Relaxed structures: P63/mmc VP(10-10) on P63/mmc Ru(10-10)

3 cells of VP(10-10) on 5 of Ru(10-10), with [1-21-3] along [2-423]; the film is strained by +2.5% and −3.6% in the plane and +0.2% along its normal. The learned potential PET-MAD placed the film on the substrate, for up to three pairs of terminations. DFT then relaxed up to 6 Å on each side of the interface, with the rest of the substrate held and the rest of the film rigid, and the same atoms of each slab alone.

The strained slab of P63/mmc VP(10-10) alone (30 P and 30 V atoms), relaxed in r2SCAN+rVV10:
60
Lattice="-5.3983 4.2669 0 -2.6992 -8.5338 0 0 0 25.92" pbc="T T F"
P -2.695 -8.173 6.555
P -5.394 -2.483 6.555
P -2.695 -1.061 6.555
V -1.983 -6.112 7.609
V -6.106 -4.545 7.609
V -3.407 -3.122 7.609
V -0.708 -1.7 7.609
V -4.682 -0.422 7.609
V -1.983 1 7.609
P -4.044 -5.328 8.346
P -1.345 -3.906 8.346
P -4.044 1.784 8.346
P -6.743 -3.194 9.347
P -4.044 -1.772 9.347
P -1.345 -0.35 9.347
V -3.378 -6.735 10.239
V -4.71 -3.921 10.239
V -2.011 -2.498 10.239
V -6.077 -1.046 10.239
V -3.378 0.376 10.239
V -4.71 3.191 10.239
P -5.394 -6.039 11.162
P -2.695 -4.617 11.162
P -5.394 1.072 11.162
P -2.695 -8.173 12.034
P -5.394 -2.484 12.034
P -2.695 -1.061 12.034
V -2.019 -6.038 12.961
V -6.069 -4.616 12.96
V -3.369 -3.194 12.96
V -0.67 -1.772 12.96
V -4.719 -0.349 12.961
V -2.019 1.073 12.961
P -4.045 -5.328 13.885
P -1.345 -3.905 13.885
P -4.045 1.784 13.885
P -6.743 -3.195 14.742
P -4.044 -1.773 14.742
P -1.345 -0.351 14.742
V -3.359 -6.775 15.662
V -4.729 -3.882 15.661
V -2.03 -2.46 15.661
V -6.059 -1.086 15.662
V -3.359 0.336 15.662
V -4.729 3.229 15.661
P -5.393 -6.04 16.506
P -2.693 -4.618 16.506
P -5.393 1.071 16.506
P -2.695 -8.174 17.574
P -5.394 -2.485 17.574
P -2.695 -1.063 17.574
V -2.072 -5.939 18.257
V -6.016 -4.721 18.255
V -3.316 -3.299 18.255
V -0.617 -1.877 18.255
V -4.772 -0.25 18.257
V -2.072 1.173 18.257
P -4.044 -5.328 19.36
P -1.345 -3.906 19.36
P -4.044 1.783 19.36
